Relaxed surfaces of Cs2RbPd3In5 (P-3m1)

Miller indices refer to the conventional cell with roughly a = 5.5 Å, c = 32.0 Å. A slab's termination, or an adsorbate's site, needn't be the most stable one. Unless it was free, the lattice is the bulk crystal's, which may come from another functional.

A (11-22) slab (16 Cs, 40 In, 24 Pd and 8 Rb atoms), relaxed in r2SCAN+rVV10 with the first 34 atoms held:
88
Lattice="9.5907 0 0 0 32.7315 0 0 0 29.1243" pbc="T T F"
Pd 0.799 3.691 12.749
Pd 5.594 3.692 12.748
In 3.197 27.745 12.663
In 0 27.752 12.665
Rb 1.598 12.611 12.875
Cs 6.394 29.777 13.012
Cs 3.197 31.939 13.383
Rb 7.992 16.374 13.521
Pd 3.996 25.293 13.647
Pd 8.792 25.293 13.647
In 0 1.233 13.731
In 6.394 1.24 13.732
In 3.197 3.485 14.118
Pd 7.993 3.457 14.113
Cs 1.598 20.564 14.24
In 0 5.684 14.495
In 6.394 5.683 14.495
In 4.795 22.833 14.629
In 7.992 22.833 14.63
Cs 3.197 7.952 14.884
In 1.598 25.031 15.007
Pd 6.394 25.059 15.012
In 4.795 27.283 15.393
In 7.992 27.276 15.392
Pd 0.799 3.223 15.477
Pd 5.594 3.223 15.477
Rb 6.394 12.143 15.604
Cs 1.598 29.308 15.741
Cs 7.992 31.471 16.112
Rb 3.197 15.905 16.249
Pd 3.996 24.825 16.376
Pd 8.792 24.825 16.376
In 1.598 0.772 16.461
In 4.795 0.764 16.46
Cs 1.299 23.418 7.848
Pd 3.813 26.206 8.324
In 4.778 23.806 9.176
Pd 6.431 26.04 9.627
Cs 1.936 30.559 9.59
In 7.658 23.64 9.769
In 1.649 26.588 9.777
In 4.83 28.204 9.807
In 8.117 28.14 9.909
Cs 7.726 32.39 9.936
Pd 5.84 3.986 10.099
Pd 8.914 25.743 10.791
In 4.774 1.661 10.891
Rb 6.232 12.704 10.865
In 1.462 1.745 10.991
Pd 4.045 25.751 10.973
Cs 8.159 7.5 11.223
Rb 3.106 16.8 11.254
In 8.077 3.473 11.372
Pd 3.202 3.765 11.394
In 4.812 6.028 11.565
Cs 6.308 20.8 11.708
In 3.222 23.248 11.904
In 0.072 23.221 11.972
In 1.891 6.013 12.055
Pd 1.608 25.491 12.307
In 6.434 25.483 12.299
Pd 3.188 3.026 16.817
In 7.952 3.034 16.825
In 2.904 22.503 17.069
In 1.574 5.268 17.221
In 4.723 5.295 17.152
Cs 8.078 7.717 17.417
In 9.574 22.488 17.56
Pd 1.593 24.751 17.73
In 6.309 25.043 17.752
Rb 1.69 11.716 17.87
Cs 6.228 21.016 17.902
In 3.333 26.772 18.133
Pd 0.75 2.765 18.151
In 0.021 26.855 18.233
Pd 5.472 2.773 18.334
Rb 8.155 15.812 18.26
Pd 8.546 24.53 19.025
In 6.269 0.377 19.215
Cs 6.66 28.858 19.188
In 9.556 0.312 19.317
In 3.147 1.929 19.347
In 6.728 4.877 19.355
Pd 7.955 2.476 19.497
Cs 2.86 30.689 19.534
In 0.017 4.71 19.948
Pd 0.982 2.31 20.801
Cs 3.497 5.098 21.277

A (11-21) slab (16 Cs, 40 In, 24 Pd and 8 Rb atoms), relaxed in r2SCAN+rVV10 with the first 42 atoms held:
88
Lattice="9.5907 0 0 4.7954 32.3784 0 0 0 28.3384" pbc="T T F"
Pd 0.799 4.797 11.873
Pd 5.594 4.797 11.873
Cs 6.394 21.735 11.937
In 9.591 24.029 12.134
In 12.788 24.029 12.134
In 6.394 26.251 12.325
Pd 11.189 26.279 12.327
In 9.591 28.528 12.52
In 12.788 28.521 12.52
Cs 6.394 30.575 12.696
Cs 7.992 0.383 12.884
In 1.598 2.437 13.06
In 4.795 2.43 13.059
Pd 3.197 4.679 13.252
In 7.992 4.707 13.255
In 1.598 6.929 13.446
In 4.795 6.929 13.446
Cs 7.992 9.223 13.642
Pd 3.996 26.161 13.707
Pd 8.792 26.161 13.706
Rb 11.189 13.459 14.006
Rb 7.992 17.262 14.332
Pd 0.799 4.56 14.632
Pd 5.594 4.56 14.631
Cs 11.189 21.498 14.696
In 4.795 23.792 14.893
In 7.992 23.793 14.893
Pd 6.394 26.042 15.086
In 11.189 26.014 15.084
In 4.795 28.291 15.279
In 7.992 28.284 15.278
Cs 11.189 30.338 15.455
Cs 3.197 0.146 15.642
In 6.394 2.2 15.819
In 9.591 2.193 15.818
Pd 7.993 4.442 16.011
In 3.197 4.47 16.013
In 6.394 6.692 16.204
In 9.591 6.693 16.204
Cs 3.197 8.986 16.401
Pd 3.996 25.924 16.465
Pd 8.792 25.924 16.465
Cs 7.588 5.044 7.231
Cs 11.005 23.582 8.21
Pd 13.388 26.674 8.297
Pd 1.004 4.857 9.184
In 4.817 24.37 9.316
Cs 11.41 31.08 9.349
Cs 2.925 0.723 9.489
Pd 6.397 26.665 9.623
In 4.754 28.797 9.64
In 11.204 27.081 9.695
In 7.719 24.331 9.761
In 8.045 28.792 9.762
In 9.488 2.642 10.195
In 6.285 2.713 10.306
In 9.657 7.052 10.441
In 3.285 4.717 10.495
Pd 7.989 4.843 10.518
Rb 3.236 8.838 10.613
Pd 8.874 26.47 10.809
In 6.59 7.097 10.887
Pd 4.022 26.401 10.973
Rb 6.183 13.576 11.748
Rb 3.016 17.53 11.715
Rb 6.574 13.192 16.623
Rb 3.408 17.146 16.59
Pd 5.569 4.321 17.365
Pd 0.717 4.251 17.53
In 12.592 23.624 17.452
Rb 6.354 21.884 17.725
Pd 11.192 25.879 17.82
In 6.306 26.004 17.843
In 9.525 23.67 17.897
In 12.896 28.008 18.032
In 9.693 28.08 18.143
In 1.545 1.929 18.577
In 7.977 3.641 18.643
In 1.871 6.39 18.577
In 4.837 1.924 18.699
Pd 3.193 4.056 18.715
Cs 6.666 29.998 18.849
In 4.774 6.351 19.022
Cs 12.567 32.02 18.989
Pd 8.587 25.864 19.154
Pd 5.793 4.047 20.042
Cs 8.176 7.139 20.128
Cs 11.594 25.677 21.107

A (11-20) slab (16 Cs, 40 In, 24 Pd and 8 Rb atoms), relaxed in r2SCAN+rVV10 with the first 40 atoms held:
88
Lattice="9.5907 0 0 0 32.2598 0 0 0 27.4539" pbc="T T F"
Cs 3.197 1.097 12.343
In 0 3.152 12.343
In 6.394 3.159 12.343
In 3.197 5.437 12.343
Pd 7.993 5.409 12.343
In 0 7.668 12.343
In 6.394 7.667 12.343
Cs 3.197 9.97 12.343
Rb 6.394 14.221 12.343
Rb 3.197 18.039 12.343
Cs 6.394 22.29 12.343
In 0 24.592 12.343
In 3.197 24.593 12.343
In 6.394 26.823 12.343
Pd 1.598 26.851 12.343
In 0 29.108 12.343
In 3.197 29.101 12.343
Cs 6.394 31.163 12.343
Pd 0.799 5.409 13.727
Pd 5.594 5.409 13.727
Pd 3.996 26.851 13.727
Pd 8.792 26.851 13.727
Cs 7.992 1.097 15.111
In 1.598 3.159 15.111
In 4.795 3.152 15.111
Pd 3.197 5.409 15.111
In 7.992 5.437 15.111
In 1.598 7.667 15.111
In 4.795 7.668 15.111
Cs 7.992 9.97 15.111
Rb 1.598 14.221 15.111
Rb 7.992 18.039 15.111
Cs 1.598 22.29 15.111
In 4.795 24.592 15.111
In 7.992 24.593 15.111
In 1.598 26.823 15.111
Pd 6.394 26.851 15.111
In 4.795 29.108 15.111
In 7.992 29.101 15.111
Cs 1.598 31.163 15.111
Pd 5.795 5.313 8.297
Cs 8.183 8.307 8.341
Cs 1.408 23.952 8.341
Pd 3.796 26.947 8.297
Cs 7.665 0.87 8.774
Cs 1.926 31.39 8.774
In 4.779 3.108 9.451
In 1.453 3.165 9.526
In 4.784 7.537 9.508
In 4.807 24.723 9.508
In 8.138 29.095 9.526
In 4.812 29.152 9.451
Pd 3.176 5.254 9.623
Pd 6.414 27.006 9.623
In 7.982 4.772 9.656
In 1.608 27.488 9.656
In 1.874 7.594 9.932
In 7.717 24.666 9.932
Rb 1.424 13.993 10.205
Rb 8.166 18.267 10.205
Pd 0.716 5.386 10.831
Pd 8.875 26.874 10.831
Pd 5.567 5.38 10.984
Pd 4.023 26.88 10.984
Pd 0.772 5.38 16.47
Pd 8.819 26.88 16.47
Pd 5.511 5.386 16.623
Pd 4.08 26.874 16.623
Rb 6.22 13.993 17.249
Rb 3.371 18.267 17.249
In 6.669 7.594 17.522
In 2.922 24.666 17.522
In 3.187 4.772 17.798
Pd 7.972 5.254 17.831
Pd 1.619 27.006 17.831
In 6.404 27.488 17.798
In 6.248 3.165 17.928
In 9.579 7.537 17.946
In 0.011 24.723 17.946
In 3.343 29.095 17.928
In 9.574 3.108 18.003
In 0.017 29.152 18.003
Cs 2.87 0.87 18.68
Cs 6.721 31.39 18.68
Cs 3.387 8.307 19.113
Cs 6.203 23.952 19.113
Pd 1 5.313 19.157
Pd 8.591 26.947 19.157
